Relaxed structures from a DFT study of randomly placed Al atoms on Ti sites in TiAl (P4/mmm); 11.8 per 100 lattice sites, or 24% of the Ti sites

They can include metastable forms, forms that only their symmetry keeps from distorting, and reference structures, such as a clean host or a free molecule. Many lattices were held, and may come from another functional. Learned potentials proposed many of the starting structures, and made any amorphous part.

A periodic cell (126 Al and 78 Ti atoms), relaxed in PBEsol with the lattice free:
204
Lattice="0.0063 11.1079 -8.1401 -13.9509 -2.7776 -4.0601 -5.5885 8.3289 12.2114" pbc="T T T"
Al -13.943 8.334 -12.19
Ti -9.676 9.688 -10.153
Ti -12.642 6.947 -10.15
Al -11.164 5.549 -8.158
Al -11.163 8.334 -8.184
Al -13.937 5.535 -8.129
Al -13.939 8.339 -8.118
Al -8.37 8.346 -8.143
Al -13.952 11.093 -8.092
Al -11.145 11.098 -8.108
Al -5.578 8.35 -8.047
Ti -12.564 1.362 -6.095
Ti -12.53 4.125 -6.119
Ti -6.992 4.186 -6.119
Ti -12.521 6.938 -6.091
Al -9.796 6.964 -6.103
Ti -7.073 6.989 -6.077
Ti -15.324 9.7 -6.123
Ti -12.534 9.726 -6.106
Ti -9.731 9.665 -6.074
Ti -6.956 9.742 -6.091
Al -1.409 9.737 -6.093
Ti -4.128 9.783 -6.083
Al -4.151 12.494 -6.088
Ti -1.426 12.452 -6.098
Ti -9.737 4.274 -6.015
Ti -15.362 6.916 -5.999
Ti -4.199 6.915 -6.048
Ti -15.397 12.493 -6.012
Ti -12.58 12.493 -6.019
Al -13.967 -0.011 -4.085
Al -11.144 -0.001 -4.065
Al -13.952 2.76 -4.093
Al -11.147 2.794 -4.077
Al -8.357 2.765 -4.089
Al -5.572 2.772 -4.114
Al -5.576 5.546 -4.129
Al -2.772 5.55 -4.135
Al -8.363 5.597 -4.061
Al -13.937 8.325 -4.06
Al -5.572 8.326 -4.093
Al -8.377 8.368 -4.05
Al -13.921 11.086 -4.057
Al -11.141 11.114 -4.09
Al -8.362 11.15 -4.142
Al -13.945 5.511 -4.049
Al -11.173 5.564 -4.031
Al -11.169 8.349 -4.021
Al -2.792 8.313 -4.041
Al -16.733 11.105 -4.024
Al -5.58 11.145 -4.046
Al -2.793 11.12 -3.988
Al -2.794 13.889 -4.016
Ti -6.972 1.397 -2.057
Ti -4.152 1.456 -2.087
Ti -9.678 4.213 -2.122
Al -6.929 4.183 -2.062
Ti -1.41 4.166 -2.119
Ti -4.18 6.847 -2.061
Ti -12.593 6.907 -2.068
Ti -7.017 6.967 -2.114
Ti -15.283 9.735 -2.051
Ti -4.264 9.738 -2.091
Ti -9.693 9.814 -2.072
Ti -15.341 12.504 -2.137
Al -6.965 -1.362 -2.024
Ti -12.523 -1.298 -2.028
Al -15.347 1.325 -2.018
Al -12.576 1.407 -2.02
Ti -9.844 1.413 -2.008
Ti -15.295 4.065 -2.025
Ti -12.486 4.102 -2.003
Al -4.142 4.162 -2.046
Ti -15.427 6.915 -2.034
Ti -1.368 6.942 -2.041
Ti -12.531 9.695 -1.981
Al -6.983 9.732 -2.03
Ti -12.496 12.511 -2.047
Al -9.746 12.504 -2.039
Ti -7.022 12.469 -2.022
Ti -9.696 15.19 -2.013
Al -6.969 15.233 -1.994
Ti -15.316 15.252 -1.965
Ti -9.814 6.975 -1.935
Ti -4.175 12.586 -1.925
Al -2.802 0.013 -0.056
Al -16.73 8.349 -0.068
Al -5.572 8.299 -0.068
Al -16.725 11.088 -0.084
Al -8.369 0.033 0.025
Al -5.575 0.035 -0.007
Al -11.139 2.797 -0.003
Al -8.341 2.806 -0.019
Al -5.564 2.789 0.02
Al -2.788 2.774 -0.029
Al -16.703 5.484 0.003
Al -13.952 5.531 -0.009
Al -2.792 5.529 0.016
Al -11.159 5.569 -0.014
Al -8.351 5.576 -0.039
Al -5.575 5.566 0.032
Al -13.951 8.311 -0.011
Al -11.182 8.342 0.011
Al -8.406 8.34 -0.027
Al -2.808 8.278 -0.018
Al -13.929 11.112 -0.034
Al -11.165 11.125 0.036
Al -5.568 11.117 -0.018
Al -2.782 11.093 -0.032
Al -16.758 13.874 -0.006
Al -13.918 13.896 -0.012
Al -11.15 13.889 0.028
Al -8.397 16.639 0.006
Al -16.749 16.664 0.045
Al -13.947 2.764 0.054
Al -8.418 11.127 0.053
Al -8.384 13.873 0.08
Al -5.613 13.878 0.081
Al -5.585 16.644 0.054
Ti -6.907 1.396 2.05
Ti -9.813 1.466 1.961
Ti -4.12 4.097 2.04
Ti -15.269 4.169 2.039
Ti -12.429 4.15 2.018
Al -9.725 4.209 2.028
Ti -7.011 4.242 2.024
Ti -12.641 6.891 2.031
Al -7.002 6.939 2.038
Ti -15.453 7.014 2.007
Ti -9.791 6.966 2.034
Al -18.124 9.685 2.043
Al -15.335 9.742 2.037
Al -6.99 9.682 2.034
Al -4.195 9.701 2.023
Ti -18.055 12.4 2.006
Ti -6.961 12.433 2.034
Ti -4.114 12.425 1.958
Al -15.347 12.481 2.026
Ti -12.652 12.545 2.011
Ti -15.36 15.192 1.973
Ti -4.222 6.987 2.062
Ti -12.555 9.686 2.067
Al -9.804 9.738 2.067
Ti -9.837 12.516 2.148
Al -9.788 15.285 2.083
Ti -7.059 15.287 2.119
Ti -4.198 15.26 2.105
Ti -12.505 15.367 2.068
Ti -9.829 18.019 2.082
Al -8.36 2.795 4.029
Al -11.227 8.273 4.043
Al -11.243 11.137 4.049
Al -5.569 11.103 4.033
Al -16.747 2.811 4.108
Al -13.927 2.807 4.082
Al -11.124 2.784 4.072
Al -5.575 2.796 4.064
Al -16.731 5.542 4.08
Al -13.963 5.55 4.06
Al -8.372 5.549 4.13
Al -2.784 5.534 4.068
Al -11.159 5.553 4.089
Al -5.587 5.555 4.061
Al -16.751 8.33 4.147
Al -13.983 8.329 4.07
Al -8.385 8.277 4.118
Al -5.592 8.279 4.121
Al -19.529 11.111 4.06
Al -16.734 11.112 4.148
Al -13.965 11.127 4.116
Al -8.371 11.107 4.059
Al -13.973 13.898 4.051
Al -11.212 13.898 4.108
Al -8.363 13.858 4.121
Al -5.589 13.853 4.054
Al -8.393 16.671 4.097
Al -5.58 16.661 4.065
Ti -9.802 12.426 6.012
Ti -18.144 4.183 6.121
Ti -12.517 4.202 6.127
Al -4.191 4.201 6.137
Ti -18.149 6.943 6.136
Ti -15.363 6.945 6.086
Ti -12.635 6.931 6.069
Ti -4.137 6.938 6.102
Ti -9.857 6.955 6.104
Ti -12.518 9.693 6.069
Al -9.788 9.692 6.072
Al -6.973 9.668 6.087
Al -4.192 9.695 6.09
Ti -15.386 9.763 6.145
Ti -6.915 12.431 6.135
Ti -6.982 15.352 6.065
Ti -6.998 6.902 6.19
Al -13.955 5.551 8.149
Al -11.158 5.551 8.099
Al -13.973 8.348 8.136
Al -11.18 8.33 8.149
Al -5.574 8.311 8.148
Al -8.377 11.087 8.108
Al -8.401 8.302 8.165
Al -5.575 11.077 8.192
Ti -6.997 6.934 10.097
Ti -6.987 9.685 10.233

A periodic cell (126 Al and 78 Ti atoms), relaxed in PBEsol with the lattice free:
204
Lattice="0.0134 8.376 -12.1896 -13.9172 -2.8078 -4.0587 -5.5473 11.1397 8.1131" pbc="T T T"
Al -13.891 5.545 -16.174
Ti -9.646 6.966 -14.326
Ti -12.46 6.936 -14.156
Al -11.097 5.545 -12.209
Al -13.907 5.573 -12.167
Al -8.309 5.579 -12.213
Al -13.903 8.343 -12.213
Al -11.118 8.343 -12.203
Al -8.331 8.348 -12.175
Al -5.574 8.347 -12.118
Al -2.766 8.34 -12.132
Ti -12.521 4.141 -10.21
Ti -12.418 6.936 -10.16
Ti -4.195 6.925 -10.205
Ti -15.321 7.056 -10.175
Al -15.325 9.75 -10.18
Ti -12.619 9.763 -10.217
Ti -6.941 9.822 -10.173
Ti -1.345 9.777 -10.184
Ti -15.365 12.468 -10.171
Ti -9.66 12.473 -10.189
Ti -12.505 12.565 -10.158
Ti -9.7 4.208 -10.113
Al -6.973 4.184 -10.14
Al -9.713 6.931 -10.139
Ti -7.04 6.94 -10.07
Ti -1.393 6.982 -10.089
Ti -9.779 9.649 -10.138
Ti -4.147 9.725 -10.141
Al -13.91 5.585 -8.174
Al -13.893 8.353 -8.152
Al -5.563 8.387 -8.173
Al -2.763 8.387 -8.154
Al -11.122 11.143 -8.174
Al -2.755 11.159 -8.18
Al -8.323 13.914 -8.157
Al -5.529 13.95 -8.158
Al -8.342 2.747 -8.09
Al -13.955 2.753 -8.14
Al -11.126 2.757 -8.135
Al -11.126 5.558 -8.122
Al -5.564 5.576 -8.122
Al -2.763 5.625 -8.133
Al -0.015 5.59 -8.089
Al -11.133 8.345 -8.127
Al -16.665 8.354 -8.064
Al -8.333 8.394 -8.088
Al -16.666 11.093 -8.102
Al -13.898 11.149 -8.142
Al -8.347 11.13 -8.114
Al -5.549 11.154 -8.113
Al -16.645 13.944 -8.147
Al -13.893 13.922 -8.132
Al -11.075 13.922 -8.15
Al -8.332 5.55 -8.042
Ti -1.431 4.106 -6.171
Ti -9.799 4.177 -6.151
Ti -6.908 7.013 -6.181
Ti -9.611 15.328 -6.168
Ti -12.429 15.407 -6.181
Al -6.918 15.371 -6.164
Ti -12.564 1.38 -6.079
Ti -9.737 1.392 -6.083
Ti -15.21 4.182 -6.12
Al -12.512 4.165 -6.09
Al -4.15 4.202 -6.098
Ti -12.459 6.948 -6.101
Ti -15.277 6.991 -6.105
Al -4.162 7.008 -6.108
Ti -1.43 7.019 -6.087
Ti -15.179 9.746 -6.079
Al -12.505 9.736 -6.1
Ti -9.827 9.737 -6.107
Ti -6.896 9.846 -6.091
Al -4.138 9.787 -6.093
Al -18.097 12.507 -6.117
Ti -15.403 12.508 -6.126
Ti -12.508 12.491 -6.093
Ti -9.692 12.533 -6.11
Ti -4.106 12.533 -6.086
Ti -6.938 12.657 -6.143
Ti -18.066 15.224 -6.12
Al -4.17 15.307 -6.094
Ti -6.883 4.154 -6.013
Ti -9.68 6.961 -5.989
Ti -15.235 15.311 -6.041
Al -13.92 -0.031 -4.053
Al -8.366 0.038 -4.053
Al -5.554 2.743 -4.077
Al -13.931 2.783 -4.058
Al -16.66 5.559 -4.075
Al -8.324 5.56 -4.096
Al -5.542 5.635 -4.108
Al -2.749 5.602 -4.053
Al -16.672 8.33 -4.102
Al -13.887 8.34 -4.063
Al -8.313 8.403 -4.079
Al -5.548 8.39 -4.052
Al -16.673 11.134 -4.083
Al -13.9 11.155 -4.076
Al -8.345 11.169 -4.07
Al -13.889 13.918 -4.096
Al -11.09 13.942 -4.118
Al -5.587 13.92 -4.084
Al -8.306 13.962 -4.102
Al -11.107 16.715 -4.094
Al -11.151 -0.005 -4.039
Al -2.74 2.735 -4.05
Al -11.126 2.772 -4.041
Al -8.343 2.77 -4.049
Al -13.896 5.574 -4.036
Al -11.105 5.555 -4.034
Al -11.123 8.359 -4.033
Al -2.749 8.376 -4.033
Al -11.117 11.175 -4.034
Al -5.554 11.169 -4.05
Al -16.667 13.908 -4.043
Al -8.321 16.698 -4.046
Al -5.593 16.72 -4.015
Ti -15.341 1.395 -2.112
Ti -6.923 4.239 -2.116
Al -4.201 4.191 -2.082
Ti -12.465 6.965 -2.05
Ti -9.615 6.958 -2.053
Ti -18.05 9.754 -2.114
Ti -9.846 9.776 -2.051
Ti -15.319 12.456 -2.055
Ti -12.513 12.58 -2.076
Ti -6.892 1.315 -2.025
Ti -1.331 1.292 -1.965
Ti -12.571 1.378 -2.048
Ti -9.761 1.359 -1.999
Al -4.119 1.365 -1.998
Ti -9.746 4.137 -2.007
Ti -1.501 4.149 -2.016
Ti -15.316 4.189 -2
Ti -12.516 4.184 -1.972
Ti -4.195 6.919 -1.991
Ti -15.267 7.023 -2.013
Al -6.918 6.975 -2.03
Al -15.327 9.735 -2.039
Ti -4.121 9.721 -2.032
Ti -12.645 9.754 -2.038
Ti -6.977 9.759 -1.977
Al -6.916 12.547 -2.03
Ti -9.635 12.616 -1.977
Ti -4.159 12.583 -2.026
Al -9.698 15.339 -2.044
Ti -6.905 15.283 -1.981
Ti -18.083 12.541 -1.936
Al -8.332 2.743 -0.041
Al -13.935 2.783 -0.023
Al -11.139 2.754 0.02
Al -5.56 2.763 -0.01
Al -2.796 2.761 0.021
Al -8.342 5.518 -0.043
Al -5.559 5.497 -0.016
Al -16.711 5.553 -0.004
Al -13.889 5.579 0.018
Al -11.098 5.578 0.014
Al -2.775 5.573 -0.007
Al -16.7 8.347 0.021
Al -13.908 8.355 0.017
Al -11.123 8.36 -0.028
Al -8.402 8.394 -0.017
Al -5.519 8.396 -0.023
Al -16.696 11.11 0.032
Al -13.921 11.143 0.004
Al -8.393 11.112 -0.023
Al -5.496 11.118 -0.026
Al -11.142 11.165 -0.04
Al -11.156 13.909 0.023
Al -8.313 13.947 -0.028
Al -5.497 13.961 0.015
Ti -4.233 6.928 1.906
Ti -6.977 9.765 1.899
Ti -9.622 12.624 1.945
Al -6.954 4.164 2.023
Ti -15.269 6.921 1.985
Ti -9.62 6.935 2.015
Al -6.935 6.979 1.984
Al -12.555 9.74 2.037
Ti -4.111 9.737 2.043
Al -6.899 12.52 1.986
Ti -4.208 4.101 2.09
Ti -18.141 6.892 2.08
Ti -12.452 7.04 2.082
Al -18.069 9.695 2.058
Ti -15.303 9.729 2.126
Ti -9.864 9.79 2.055
Ti -12.483 12.437 2.07
Al -2.806 5.575 3.987
Al -8.334 8.412 3.988
Al -5.543 8.379 3.971
Al -8.303 11.142 3.995
Al -5.552 11.135 4.012
Al -11.059 11.182 4.039
Al -16.678 8.293 4.093
Al -13.918 8.289 4.052
Al -11.041 8.331 4.056
Al -5.561 13.9 4.074
Al -6.982 9.736 6.089
Al -12.487 9.752 6.065
Ti -9.762 9.792 6.101

A periodic cell (126 Al and 78 Ti atoms), relaxed in PBEsol with the lattice free:
204
Lattice="11.1623 8.3376 -4.069 -5.601 11.1514 8.1546 8.3583 -2.7734 12.1823" pbc="T T T"
Ti 9.849 6.924 -2.021
Ti 9.764 9.77 -2.037
Al 2.785 2.76 -0.085
Al 8.395 8.351 -0.052
Al 5.588 5.548 0.02
Al 8.363 5.552 0.04
Al 5.575 8.355 -0.03
Al 11.153 8.364 0.034
Al 8.372 11.137 0.036
Al 8.402 13.871 0.097
Ti 1.4 4.127 1.941
Al 1.317 1.381 2.02
Al 4.106 1.433 2.041
Ti 9.754 4.07 2.011
Al 4.149 4.161 2.022
Ti 4.193 6.887 1.991
Ti 9.795 6.916 1.986
Ti 7 7.049 1.958
Ti 9.713 9.718 2.027
Al 6.975 9.767 2.037
Al 6.97 15.295 2.045
Ti 6.892 4.155 2.095
Ti 1.38 6.976 2.096
Ti 12.552 6.962 2.093
Ti 4.236 9.702 2.064
Ti 12.56 9.831 2.093
Ti 7.009 12.521 2.086
Ti 9.856 12.514 2.108
Al 2.777 5.548 4.014
Al 11.161 5.529 4.026
Al 13.938 5.548 4.041
Al 5.545 5.571 4.036
Al 8.366 5.558 4
Al 2.777 8.362 4.042
Al 13.945 8.356 4.032
Al 2.763 0.027 4.136
Al 0.005 2.809 4.103
Al 2.749 2.819 4.1
Al 5.545 2.822 4.132
Al 8.358 2.797 4.11
Al 0.005 5.557 4.078
Al 0.005 8.341 4.05
Al 5.586 8.337 4.051
Al 8.38 8.336 4.052
Al 11.168 8.362 4.055
Al 2.771 11.135 4.094
Al 5.562 11.132 4.086
Al 8.385 11.121 4.11
Al 11.154 11.132 4.118
Al 2.752 13.928 4.094
Al 5.556 13.909 4.111
Al 8.378 13.91 4.103
Al 5.567 16.689 4.11
Ti 6.94 4.276 6.044
Ti 4.165 -1.351 6.094
Ti 4.196 1.392 6.055
Ti 6.971 1.428 6.15
Al 1.393 4.214 6.128
Ti 9.78 4.214 6.094
Ti 12.553 4.158 6.083
Ti 1.457 6.926 6.051
Al 4.182 6.936 6.105
Al 9.775 6.936 6.085
Ti 12.538 6.921 6.064
Ti -1.422 7.036 6.137
Al 6.976 6.982 6.104
Al 15.317 6.964 6.087
Al -1.422 9.738 6.105
Ti 4.181 9.67 6.084
Ti 6.992 9.689 6.142
Ti 9.787 9.659 6.123
Ti 1.292 9.776 6.11
Ti 12.629 9.805 6.071
Ti -1.415 12.456 6.079
Ti 4.126 12.509 6.061
Ti 6.946 12.503 6.1
Ti 9.774 12.512 6.092
Ti 1.372 12.632 6.133
Al 1.37 15.351 6.116
Ti 9.801 15.353 6.077
Al 6.978 18.105 6.135
Ti 4.089 4.195 6.194
Ti 4.082 15.294 6.17
Ti 6.916 15.364 6.157
Al 5.567 0.003 8.079
Al 2.765 2.811 8.15
Al 5.577 2.827 8.09
Al 8.362 2.809 8.11
Al 11.148 2.777 8.129
Al 13.951 2.789 8.091
Al 0.002 5.599 8.147
Al 8.354 5.567 8.147
Al 11.171 5.552 8.139
Al 0.03 8.343 8.102
Al 13.914 8.342 8.133
Al 16.73 8.344 8.11
Al 2.771 8.378 8.129
Al 11.197 8.354 8.131
Al -2.851 11.131 8.092
Al 2.757 11.121 8.09
Al 5.568 11.114 8.094
Al 8.367 11.14 8.128
Al 11.164 11.144 8.132
Al -0.004 11.18 8.132
Al 13.937 11.176 8.109
Al -0.04 13.94 8.128
Al 5.547 13.916 8.101
Al 8.364 13.921 8.117
Al 8.355 16.723 8.146
Al 8.347 -0.002 8.163
Al 2.751 5.621 8.196
Al 5.554 5.584 8.186
Al 13.926 5.564 8.157
Al 16.749 5.552 8.157
Al -2.846 8.348 8.174
Al 8.366 8.344 8.162
Al 5.551 8.356 8.184
Al 2.736 13.918 8.163
Al 11.108 13.944 8.172
Al 5.542 16.696 8.154
Ti 6.874 1.436 10.08
Ti 12.618 1.381 10.107
Ti 4.153 4.128 10.095
Ti 9.753 4.209 10.134
Ti 12.529 6.934 10.143
Ti 15.312 7.055 10.142
Ti 9.786 9.731 10.086
Ti 4.182 9.827 10.122
Al 15.34 9.772 10.141
Ti 6.882 12.55 10.121
Ti 12.608 12.583 10.107
Ti 6.954 15.322 10.098
Ti 9.743 15.369 10.141
Ti 6.909 -1.406 10.155
Al 4.174 1.403 10.169
Ti 9.724 1.394 10.205
Ti 12.515 4.13 10.219
Ti 6.983 4.189 10.191
Ti 15.348 4.162 10.161
Al 1.367 7.027 10.186
Ti 4.108 6.977 10.245
Ti 6.965 6.952 10.184
Ti 9.739 6.973 10.208
Al -1.393 9.773 10.155
Ti 1.336 9.776 10.182
Ti 6.99 9.755 10.173
Ti 12.593 9.769 10.184
Al 1.326 12.546 10.199
Al 4.155 12.528 10.164
Ti 9.747 12.533 10.232
Ti 1.373 4.31 10.274
Al 8.321 -0.008 12.115
Al 5.573 2.807 12.146
Al 11.156 11.143 12.129
Al 8.342 2.794 12.183
Al 11.125 2.78 12.171
Al 2.783 5.615 12.225
Al 5.561 5.57 12.177
Al 8.364 5.556 12.217
Al 11.144 5.572 12.219
Al -0.021 8.396 12.249
Al 2.773 8.404 12.2
Al 5.567 8.374 12.171
Al 8.354 8.371 12.179
Al 11.172 8.354 12.173
Al 13.937 8.368 12.202
Al 5.566 11.148 12.206
Al 13.935 11.132 12.213
Al 2.774 11.158 12.218
Al 8.327 11.154 12.175
Al 5.557 13.924 12.227
Al 8.331 13.943 12.201
Al 11.123 13.941 12.201
Al 13.906 13.927 12.183
Al 11.133 16.704 12.211
Al -0.015 11.157 12.259
Al 6.985 1.389 14.236
Al 4.154 4.205 14.241
Ti 6.987 6.933 14.152
Ti 4.164 7.003 14.231
Ti 9.756 7.078 14.217
Ti 1.422 9.736 14.232
Ti 6.965 9.713 14.247
Al 4.175 9.756 14.242
Al 9.739 9.788 14.215
Ti 12.461 9.762 14.199
Ti 9.776 12.502 14.152
Al 12.496 12.508 14.24
Ti 12.542 15.238 14.239
Ti 6.869 4.127 14.262
Ti 1.337 6.973 14.313
Ti 4.141 12.473 14.286
Ti 6.939 12.553 14.263
Ti 9.722 15.395 14.283
Al 5.59 5.59 16.212
Al 5.553 8.359 16.241
Al 8.357 8.372 16.249
Al 13.908 16.68 16.215
Al 2.746 8.349 16.31
Al 5.556 11.147 16.306
Al 8.352 11.159 16.251
Al 11.128 13.93 16.258
Ti 4.235 6.905 18.211
Ti 4.135 9.717 18.296

A periodic cell (102 Al and 102 Ti atoms), relaxed in PBEsol with the lattice free:
204
Lattice="0.0037 11.1542 -8.1159 -13.9468 -2.7945 -4.0596 -5.5741 8.3652 12.1758" pbc="T T T"
Ti -12.549 6.966 -10.146
Al -13.944 5.572 -8.118
Al -11.155 5.573 -8.118
Al -13.943 8.361 -8.118
Al -11.154 8.362 -8.118
Al -8.365 8.363 -8.117
Al -5.576 8.364 -8.117
Ti -12.551 1.389 -6.089
Ti -12.55 4.178 -6.089
Ti -9.761 4.179 -6.088
Ti -6.972 4.18 -6.088
Ti -15.338 6.966 -6.089
Ti -12.549 6.967 -6.088
Ti -9.76 6.968 -6.088
Ti -6.971 6.969 -6.088
Ti -4.182 6.97 -6.087
Ti -15.337 9.754 -6.088
Ti -12.548 9.755 -6.088
Ti -9.759 9.757 -6.088
Ti -6.97 9.758 -6.088
Ti -4.181 9.759 -6.087
Ti -1.392 9.76 -6.087
Al -13.946 -0.005 -4.06
Al -11.157 -0.004 -4.06
Al -13.945 2.784 -4.06
Al -11.156 2.785 -4.06
Al -8.367 2.786 -4.06
Al -5.577 2.786 -4.059
Al -13.944 5.572 -4.06
Al -11.155 5.574 -4.059
Al -8.366 5.575 -4.059
Al -5.577 5.575 -4.059
Al -2.787 5.576 -4.058
Al 0.002 5.577 -4.058
Al -13.942 8.361 -4.059
Al -11.154 8.362 -4.059
Al -8.365 8.363 -4.059
Al -5.576 8.364 -4.058
Al -2.787 8.366 -4.058
Al -16.73 11.148 -4.058
Al -13.941 11.149 -4.058
Al -11.152 11.151 -4.058
Al -8.364 11.152 -4.058
Al -5.575 11.153 -4.058
Al -2.785 11.154 -4.058
Ti -12.552 -1.399 -2.031
Ti -9.763 -1.398 -2.03
Ti -6.974 -1.398 -2.03
Ti -15.34 1.389 -2.031
Ti -12.551 1.39 -2.031
Ti -9.762 1.391 -2.031
Ti -6.973 1.391 -2.03
Ti -4.184 1.392 -2.03
Ti -15.339 4.177 -2.03
Ti -12.55 4.178 -2.03
Ti -9.761 4.179 -2.03
Ti -6.972 4.18 -2.03
Ti -4.183 4.181 -2.03
Ti -1.393 4.182 -2.029
Ti -15.337 6.965 -2.03
Ti -12.548 6.967 -2.029
Ti -9.76 6.968 -2.029
Ti -6.971 6.969 -2.029
Ti -4.182 6.97 -2.029
Ti -1.392 6.971 -2.029
Ti -15.336 9.754 -2.029
Ti -12.547 9.755 -2.028
Ti -9.758 9.757 -2.028
Ti -6.969 9.758 -2.029
Ti -4.18 9.759 -2.029
Ti -15.335 12.543 -2.028
Ti -12.546 12.544 -2.028
Ti -9.757 12.545 -2.028
Ti -6.968 12.546 -2.028
Ti -4.179 12.548 -2.028
Al -13.946 -0.005 -0.002
Al -11.157 -0.004 -0.002
Al -8.368 -0.003 -0.001
Al -5.579 -0.002 -0.001
Al -2.79 -0.001 0
Al 0 0 0
Al -13.944 2.784 -0.001
Al -11.155 2.785 -0.001
Al -8.367 2.786 -0.001
Al -5.578 2.787 -0.001
Al -2.788 2.788 -0.001
Al -16.732 5.571 -0.001
Al -13.943 5.572 0
Al -11.154 5.573 0
Al -8.365 5.575 -0.001
Al -5.576 5.576 -0.001
Al -2.787 5.577 -0.001
Al -16.731 8.359 0
Al -13.942 8.361 0
Al -11.153 8.362 0
Al -8.364 8.363 0
Al -5.575 8.364 0
Al -2.786 8.366 0
Al -16.73 11.148 0
Al -13.941 11.149 0
Al -11.152 11.151 0.001
Al -8.363 11.152 0.001
Al -5.574 11.153 0.001
Al -2.784 11.154 0.001
Al -16.729 13.937 0
Al -13.94 13.938 0
Al -11.15 13.939 0.001
Al -8.362 13.941 0.001
Al -5.572 13.942 0.001
Ti -15.339 1.388 2.028
Ti -12.55 1.389 2.029
Ti -9.762 1.391 2.029
Ti -6.973 1.392 2.029
Ti -4.184 1.393 2.029
Ti -1.394 1.394 2.029
Ti -15.338 4.177 2.029
Ti -12.549 4.178 2.029
Ti -9.76 4.179 2.029
Ti -6.971 4.18 2.029
Ti -4.182 4.182 2.029
Ti -15.337 6.965 2.029
Ti -12.548 6.966 2.03
Ti -9.759 6.968 2.03
Ti -6.97 6.969 2.029
Ti -4.181 6.97 2.029
Ti -18.125 9.753 2.029
Ti -15.336 9.754 2.03
Ti -12.547 9.755 2.03
Ti -9.758 9.757 2.03
Ti -6.968 9.758 2.03
Ti -4.179 9.759 2.03
Ti -18.124 12.542 2.03
Ti -15.335 12.543 2.03
Ti -12.546 12.544 2.03
Ti -9.756 12.545 2.03
Ti -6.968 12.547 2.031
Ti -4.178 12.547 2.031
Ti -15.334 15.332 2.03
Ti -12.545 15.333 2.03
Ti -9.755 15.334 2.031
Ti -6.966 15.335 2.031
Ti -4.177 15.336 2.031
Al -16.733 2.782 4.058
Al -13.944 2.783 4.058
Al -11.155 2.785 4.058
Al -8.366 2.786 4.058
Al -5.577 2.787 4.058
Al -2.788 2.789 4.058
Al -16.732 5.571 4.058
Al -13.943 5.572 4.058
Al -11.154 5.573 4.058
Al -8.364 5.574 4.058
Al -5.576 5.575 4.058
Al -2.787 5.577 4.058
Al -16.731 8.36 4.058
Al -13.942 8.361 4.058
Al -11.152 8.362 4.059
Al -8.363 8.363 4.059
Al -5.574 8.364 4.059
Al -16.73 11.149 4.058
Al -13.941 11.15 4.059
Al -11.151 11.151 4.059
Al -8.362 11.152 4.059
Al -5.573 11.153 4.059
Al -13.94 13.939 4.059
Al -11.15 13.94 4.059
Al -8.361 13.941 4.06
Al -5.572 13.942 4.06
Al -8.361 16.73 4.06
Al -5.572 16.731 4.06
Ti -18.127 4.176 6.088
Ti -15.338 4.177 6.087
Ti -12.549 4.178 6.088
Ti -9.759 4.179 6.088
Ti -6.97 4.181 6.088
Ti -4.182 4.182 6.088
Ti -18.126 6.965 6.087
Ti -15.337 6.966 6.087
Ti -12.548 6.967 6.088
Ti -9.758 6.968 6.088
Ti -6.969 6.969 6.088
Ti -4.18 6.97 6.088
Ti -15.336 9.755 6.087
Ti -12.546 9.756 6.088
Ti -9.757 9.757 6.088
Ti -6.968 9.758 6.088
Ti -4.179 9.759 6.089
Ti -9.757 12.546 6.089
Ti -6.967 12.547 6.089
Ti -6.967 15.336 6.089
Al -16.732 5.572 8.116
Al -13.942 5.573 8.116
Al -11.153 5.574 8.117
Al -8.364 5.575 8.117
Al -5.575 5.576 8.117
Al -13.942 8.362 8.116
Al -11.152 8.362 8.117
Al -8.363 8.363 8.117
Al -5.574 8.364 8.118
Al -8.362 11.152 8.117
Al -5.573 11.153 8.118
Ti -9.759 6.969 10.146
Ti -6.97 6.97 10.147
Ti -6.968 9.758 10.147
